Relaxed structures: In0.125Ga0.875N/GaN on Al0.375Ga0.625N(10−10)

Each layer is strained to the substrate's lattice, and an alloy is one quasirandom cell.

Bulk In0.125Ga0.875N, strained in its (10-10) plane (14 Ga, 2 In and 16 N atoms), relaxed in r2SCAN+rVV10:
32
Lattice="10.204 0 0 0 6.304 0 0 -3.152 5.6951" pbc="T T T"
Ga 3.845 1.585 0.927
N 5.784 1.583 0.915
Ga 8.879 1.6 0.936
N 0.581 1.681 0.876
N 0.581 4.624 0.875
Ga 3.845 4.718 0.927
N 5.784 4.721 0.915
Ga 8.879 4.706 0.936
N 3.308 0 1.805
In 1.218 0 1.91
Ga 6.402 0 1.88
N 8.344 0.001 1.912
Ga 1.261 3.152 1.89
N 3.213 3.152 1.921
Ga 6.354 3.152 1.913
N 8.276 3.153 1.934
In 3.845 0 3.804
N 5.942 -0.001 3.77
Ga 8.874 0 3.813
N 0.649 3.152 3.755
Ga 3.79 3.152 3.805
N 5.734 3.151 3.776
Ga 8.921 3.152 3.779
N 0.601 0 3.901
N 3.142 -1.668 4.834
Ga 1.219 -1.588 4.772
Ga 6.398 -1.598 4.751
N 8.315 -1.597 4.766
Ga 1.219 1.588 4.772
Ga 6.398 1.596 4.751
N 8.315 1.597 4.766
N 3.142 1.668 4.834

A superlattice of the two layers (60 Ga, 4 In and 64 N atoms), relaxed in r2SCAN:
128
Lattice="10.204 0 0 0 6.304 0 0 0 22.4992" pbc="T T T"
Ga 3.851 1.61 0.91
Ga 8.885 1.608 0.948
N 0.592 1.698 0.853
N 0.592 4.606 0.853
Ga 3.851 4.695 0.91
Ga 8.885 4.696 0.948
N 5.786 1.586 0.954
N 5.786 4.718 0.954
N 3.298 0 1.746
In 1.206 0 1.883
Ga 6.411 0 1.894
N 8.358 0 1.917
Ga 1.264 3.152 1.897
N 3.213 3.152 1.929
Ga 6.36 3.152 1.94
N 8.284 3.152 1.954
In 3.831 0 3.762
N 5.932 0 3.776
Ga 8.88 0 3.817
N 0.649 3.152 3.76
Ga 3.793 3.152 3.808
N 5.736 3.152 3.793
Ga 8.922 3.152 3.793
N 0.61 0 3.89
Ga 1.222 1.589 4.773
Ga 6.393 1.593 4.756
N 8.314 1.594 4.769
N 3.146 1.661 4.826
N 3.146 4.643 4.826
Ga 1.222 4.715 4.773
Ga 6.393 4.711 4.756
N 8.314 4.71 4.769
N 0.585 1.479 6.576
Ga 3.84 1.569 6.619
N 5.779 1.571 6.61
Ga 8.881 1.554 6.629
Ga 3.84 4.735 6.619
N 5.779 4.733 6.61
N 0.585 4.825 6.576
Ga 8.881 4.75 6.629
N 3.303 3.152 7.511
Ga 1.263 0 7.58
N 3.212 0 7.607
Ga 6.351 0 7.596
N 8.275 0 7.616
In 1.211 3.152 7.641
Ga 6.401 3.152 7.572
N 8.347 3.152 7.607
N 0.645 0 9.442
Ga 3.794 0 9.485
N 5.737 0 9.452
Ga 8.919 0 9.455
In 3.842 3.152 9.519
N 5.941 3.152 9.457
Ga 8.874 3.152 9.509
N 0.604 3.152 9.654
Ga 6.397 1.551 10.428
N 8.321 1.55 10.447
Ga 6.397 4.753 10.428
N 8.321 4.754 10.447
Ga 1.223 1.537 10.489
N 3.142 1.468 10.529
Ga 1.223 4.767 10.489
N 3.142 4.836 10.529
N 0.637 1.56 12.329
Ga 3.81 1.553 12.329
N 5.75 1.573 12.268
Ga 8.913 1.569 12.3
N 0.637 4.744 12.329
N 5.75 4.731 12.268
Ga 8.913 4.735 12.3
Ga 3.81 4.751 12.329
Ga 6.362 0 13.23
N 8.293 0 13.247
Ga 1.262 3.152 13.238
N 3.202 3.152 13.243
Ga 6.362 3.152 13.217
N 8.297 3.152 13.232
Ga 1.265 0 13.27
N 3.199 0 13.293
N 0.643 0 15.096
Ga 3.82 0 15.112
N 5.754 0 15.076
Ga 8.913 0 15.088
N 0.649 3.152 15.079
Ga 3.815 3.152 15.088
N 5.752 3.152 15.066
Ga 8.916 3.152 15.079
Ga 1.264 1.576 16.021
N 3.201 1.579 16.034
Ga 6.368 1.578 16.016
N 8.302 1.578 16.026
Ga 1.264 4.728 16.021
N 3.201 4.725 16.034
Ga 6.368 4.726 16.016
N 8.302 4.726 16.026
N 0.648 1.571 17.855
Ga 3.819 1.574 17.87
N 5.755 1.574 17.861
Ga 8.917 1.575 17.869
N 0.648 4.733 17.855
Ga 3.819 4.73 17.87
N 5.755 4.73 17.861
Ga 8.916 4.729 17.869
Ga 1.264 0 18.803
N 3.202 0 18.815
Ga 6.368 0 18.812
N 8.304 0 18.819
Ga 1.265 3.152 18.775
N 3.201 3.152 18.795
Ga 6.369 3.152 18.803
N 8.301 3.152 18.808
N 0.654 0 20.648
N 0.645 3.152 20.594
Ga 3.818 3.152 20.626
N 5.751 3.152 20.645
Ga 8.917 3.152 20.649
Ga 3.812 0 20.66
N 5.748 0 20.658
Ga 8.92 0 20.665
Ga 1.263 1.601 21.558
N 3.203 1.593 21.581
Ga 6.367 1.58 21.593
N 8.295 1.58 21.598
Ga 1.263 4.703 21.558
N 3.203 4.711 21.581
Ga 6.367 4.724 21.593
N 8.295 4.724 21.598
